Relaxed structures: R-3 MnTiO3(0001) on R-3 MgTiO3(0001)

1 cell of MnTiO3(0001) on 1 of MgTiO3(0001), with [2-1-10] along [1-210]; the film is strained by −1.3% and −1.3% in the plane and +0.5% along its normal. The learned potential PET-MAD placed the film on the substrate, for up to three pairs of terminations. DFT then relaxed up to 6 Å on each side of the interface, with the rest of the substrate held and the rest of the film rigid, and the same atoms of each slab alone.

The interface (8 Mg, 8 Mn, 48 O and 16 Ti atoms), relaxed in r2SCAN+rVV10:
80
Lattice="5.0446 0 0 -2.5223 4.3688 0 0 0 50.4" pbc="T T F"
Mg 2.52 4.367 7.57
O 1.862 0.048 7.9
O 4.069 1.589 7.899
O 1.63 2.729 7.902
Ti -0.003 2.912 8.724
Ti 2.519 1.456 9.233
O 0.848 1.59 10.097
O -1.569 2.838 10.097
O 0.72 4.308 10.096
Mg 0 0.001 11.048
Mg 0 2.913 11.59
O 1.538 0.084 12.514
O 4.203 1.29 12.514
O 1.826 2.995 12.514
Ti 2.522 1.456 13.316
Ti 0 0 13.929
O 3.364 0.166 14.732
O 0.984 1.372 14.732
O 3.219 2.83 14.732
Mg 0 2.913 15.628
Mg 2.522 1.456 16.219
O -0.697 1.538 17.115
O 1.538 2.996 17.115
O -0.842 4.203 17.115
Ti 0 0 17.917
Ti 0 2.913 18.531
O 0.697 1.374 19.333
O -1.68 3.078 19.333
O 0.984 4.285 19.333
Mg 2.522 1.456 20.222
Mg 0.001 0 20.819
O 1.83 0.077 21.705
O 4.064 1.546 21.705
O 1.675 2.746 21.705
Ti 0.001 2.913 22.501
Ti 2.523 1.456 23.113
O 0.843 1.606 23.907
O -1.552 2.837 23.907
O 0.712 4.295 23.907
Mg 0.001 0.001 24.813
Mn 0.002 2.913 25.459
O 1.525 0.118 26.332
O 4.184 1.261 26.332
O 1.864 2.993 26.332
Ti 2.524 1.457 27.17
Ti 0.002 0.001 27.73
O 3.381 0.175 28.562
O 0.986 1.357 28.562
O 3.207 2.84 28.562
Mn 0.002 2.914 29.495
Mn 2.525 1.458 30.157
O -0.693 1.545 31.097
O 1.536 2.996 31.098
O -0.835 4.2 31.097
Ti 0.003 0.002 31.923
Ti 0.003 2.914 32.485
O 0.697 1.37 33.312
O -1.681 3.085 33.313
O 0.992 4.288 33.312
Mn 2.525 1.458 34.243
Mn 0.003 0.002 34.905
O 1.829 0.089 35.836
O 4.058 1.54 35.836
O 1.687 2.744 35.836
Ti 0.003 2.914 36.662
Ti 2.525 1.458 37.224
O 0.841 1.629 38.051
O -1.53 2.831 38.051
O 0.697 4.282 38.051
Mn 0.002 0.002 38.973
Mn 0.002 2.914 39.525
O 1.57 0.076 40.469
O 4.198 1.321 40.471
O 1.807 2.975 40.47
Ti 2.524 1.455 41.336
Ti -2.52 4.367 41.841
O 3.414 0.182 42.667
O 0.975 1.323 42.665
O 3.184 2.863 42.668
Mn 0.002 2.911 43.004

The strained slab of R-3 MnTiO3(0001) alone (8 Mn, 24 O and 8 Ti atoms), relaxed in r2SCAN+rVV10:
40
Lattice="5.0446 0 0 -2.5223 4.3688 0 0 0 30.24" pbc="T T F"
Mn 0.002 2.912 6.449
O 1.552 0.142 6.888
O 4.149 1.27 6.888
O 1.874 2.956 6.888
Ti 2.525 1.456 7.766
Ti 0.003 0 8.187
O 3.395 0.156 9.105
O 0.963 1.353 9.105
O 3.217 2.86 9.105
Mn 0.003 2.913 10.056
Mn 2.526 1.457 10.706
O -0.692 1.545 11.641
O 1.537 2.996 11.642
O -0.834 4.2 11.641
Ti 0.004 0.002 12.468
Ti 0.004 2.914 13.029
O 0.698 1.369 13.856
O -1.68 3.085 13.857
O 0.993 4.287 13.856
Mn 2.526 1.458 14.787
Mn 0.004 0.002 15.449
O 1.83 0.089 16.38
O 4.059 1.54 16.38
O 1.689 2.744 16.38
Ti 0.004 2.914 17.206
Ti 2.526 1.458 17.768
O 0.843 1.629 18.596
O -1.529 2.831 18.595
O 0.698 4.282 18.595
Mn 0.003 0.002 19.517
Mn 0.003 2.914 20.069
O 1.571 0.076 21.013
O 4.199 1.321 21.015
O 1.808 2.975 21.014
Ti 2.525 1.455 21.88
Ti -2.519 4.367 22.385
O 3.415 0.182 23.211
O 0.976 1.323 23.209
O 3.185 2.863 23.212
Mn 0.003 2.911 23.548
